Relaxed point defects in Ti2CoAl3 (P63/mmc)

Each is one defect in a periodic cell, named by the atoms that it adds and removes. Nearby atoms may have rearranged, and its site needn't be the most stable one. Unless it was free, the lattice is the bulk crystal's, which may come from another functional.

One Ti vacancy (Al24Co8Ti15, net moment 19.1 μB), relaxed in r2SCAN:
47
Lattice="-5.0956 0 7.8677 -5.0956 0 -7.8677 5.0956 -8.8259 0" pbc="T T T"
Al -1.282 -8.126 -5.905
Al -2.573 -5.888 -5.915
Al -3.828 -3.684 -5.843
Al -5.096 -1.488 -5.837
Ti 0 -5.893 -4.419
Ti -2.534 -1.474 -4.413
Co 0 -8.78 -3.928
Co -2.511 -4.457 -3.93
Ti -2.546 -7.334 -3.425
Ti -5.096 -2.981 -3.393
Al -1.273 -5.165 -1.951
Al 1.273 -5.165 -1.951
Al -2.551 -2.954 -1.976
Al -6.368 -0.743 -1.969
Al -3.824 -0.743 -1.969
Al -1.277 -0.742 -1.967
Al 0 -7.363 -1.943
Al -3.811 -5.155 -1.919
Ti -2.561 -7.361 -0.465
Ti 2.561 -7.361 -0.465
Ti -5.096 -2.962 -0.473
Ti 0 -2.948 -0.469
Co -2.465 -4.367 0.014
Co 2.465 -4.367 0.014
Co 0 -0.108 0.013
Co -5.096 -0.022 0.009
Ti 0 -5.886 0.515
Ti -7.651 -1.483 0.515
Ti -2.54 -1.483 0.515
Al -3.813 -8.126 1.962
Al -1.275 -8.1 1.975
Al 1.275 -8.1 1.975
Al -2.522 -5.888 1.953
Al -6.387 -3.67 1.957
Al -3.804 -3.67 1.957
Al -1.267 -3.684 2.024
Al -5.096 -1.482 1.981
Ti 0 -5.909 3.476
Ti -2.561 -1.474 3.454
Co 0 -8.822 3.943
Co -2.585 -4.457 3.938
Ti -2.55 -7.334 4.443
Ti -5.096 -2.986 4.425
Al -1.285 -5.155 5.948
Al -2.545 -2.954 5.892
Al -3.819 -0.742 5.901
Al 0 -7.374 5.957

One Co vacancy (Al24Co7Ti16, net moment 22.4 μB), relaxed in r2SCAN:
47
Lattice="-5.0956 0 7.8677 -5.0956 0 -7.8677 5.0956 -8.8259 0" pbc="T T T"
Al -1.278 -8.087 -5.924
Al -2.546 -5.887 -5.9
Al -3.823 -3.673 -5.916
Al -5.096 -1.472 -5.948
Ti 0 -5.907 -4.457
Ti -2.58 -1.467 -4.45
Co -5.096 -0.017 -3.955
Co -2.583 -4.413 -3.934
Ti -2.58 -7.359 -3.418
Ti -5.096 -2.957 -3.446
Al 0 -7.357 -1.998
Al -3.823 -5.153 -1.951
Al -1.274 -5.147 -1.996
Al 1.274 -5.147 -1.996
Al -2.546 -2.939 -1.968
Al -6.371 -0.732 -1.97
Al -3.82 -0.732 -1.97
Al -1.278 -0.739 -1.944
Ti -2.463 -7.31 -0.503
Ti 2.463 -7.31 -0.503
Ti 0 -3.035 -0.51
Ti -5.096 -2.938 -0.477
Co -2.548 -4.413 0
Co 2.548 -4.413 0
Co -5.096 0 0
Ti 0 -5.888 0.477
Ti -5.096 -5.791 0.51
Ti -7.559 -1.515 0.503
Ti -2.632 -1.515 0.503
Al -3.817 -8.087 1.944
Al -1.275 -8.094 1.97
Al 1.275 -8.094 1.97
Al -2.549 -5.887 1.968
Al -6.37 -3.678 1.996
Al -3.822 -3.678 1.996
Al -1.273 -3.673 1.951
Al -5.096 -1.469 1.998
Ti 0 -5.869 3.446
Ti -2.516 -1.467 3.418
Co -2.513 -4.413 3.934
Co 0 -8.809 3.955
Ti -2.516 -7.359 4.45
Ti -5.096 -2.918 4.457
Al 0 -7.354 5.948
Al -1.273 -5.153 5.916
Al -2.549 -2.939 5.9
Al -3.817 -0.739 5.924

One Al vacancy (Al23Co8Ti16, net moment 23.9 μB), relaxed in r2SCAN:
47
Lattice="-5.0956 0 7.8677 -5.0956 0 -7.8677 5.0956 -8.8259 0" pbc="T T T"
Al -1.274 -8.104 -5.901
Al -2.548 -5.887 -5.901
Al -3.817 -3.672 -5.901
Al -5.093 -1.469 -5.901
Ti -0.066 -5.877 -4.412
Ti -2.548 -1.428 -4.437
Co 0.039 -8.8 -3.94
Co -2.548 -4.423 -3.927
Ti -2.548 -7.347 -3.431
Ti -5.097 -2.948 -3.447
Al 0 -7.353 -1.967
Al -3.825 -5.141 -1.954
Al -1.271 -5.141 -1.954
Al 1.271 -5.141 -1.98
Al -2.548 -2.939 -1.978
Al -6.365 -0.739 -1.991
Al -3.826 -0.739 -1.943
Al -1.27 -0.739 -1.943
Ti -2.548 -7.361 -0.527
Ti 2.548 -7.347 -0.502
Ti -5.094 -2.948 -0.487
Ti -0.002 -2.948 -0.487
Co -5.057 -8.8 0.006
Co -0.039 -8.8 0.006
Co -2.548 -4.463 0.023
Co 2.548 -4.423 -0.007
Ti -5.162 -5.877 0.478
Ti 0.066 -5.877 0.478
Ti -2.548 -1.509 0.509
Ti -7.643 -1.428 0.503
Al 1.274 -8.104 1.967
Al -3.806 -7.972 1.967
Al -1.289 -7.972 1.967
Al -3.819 -3.794 1.967
Al -1.277 -3.794 1.967
Al -6.375 -3.672 1.967
Al -5.098 -1.469 1.967
Ti -2.548 -1.509 3.425
Ti 0.066 -5.877 3.456
Co -0.039 -8.8 3.928
Co -2.548 -4.463 3.911
Ti -5.094 -2.948 4.421
Ti -2.548 -7.361 4.461
Al 0 -7.353 5.901
Al -1.271 -5.141 5.888
Al -2.548 -2.939 5.912
Al -3.826 -0.739 5.876
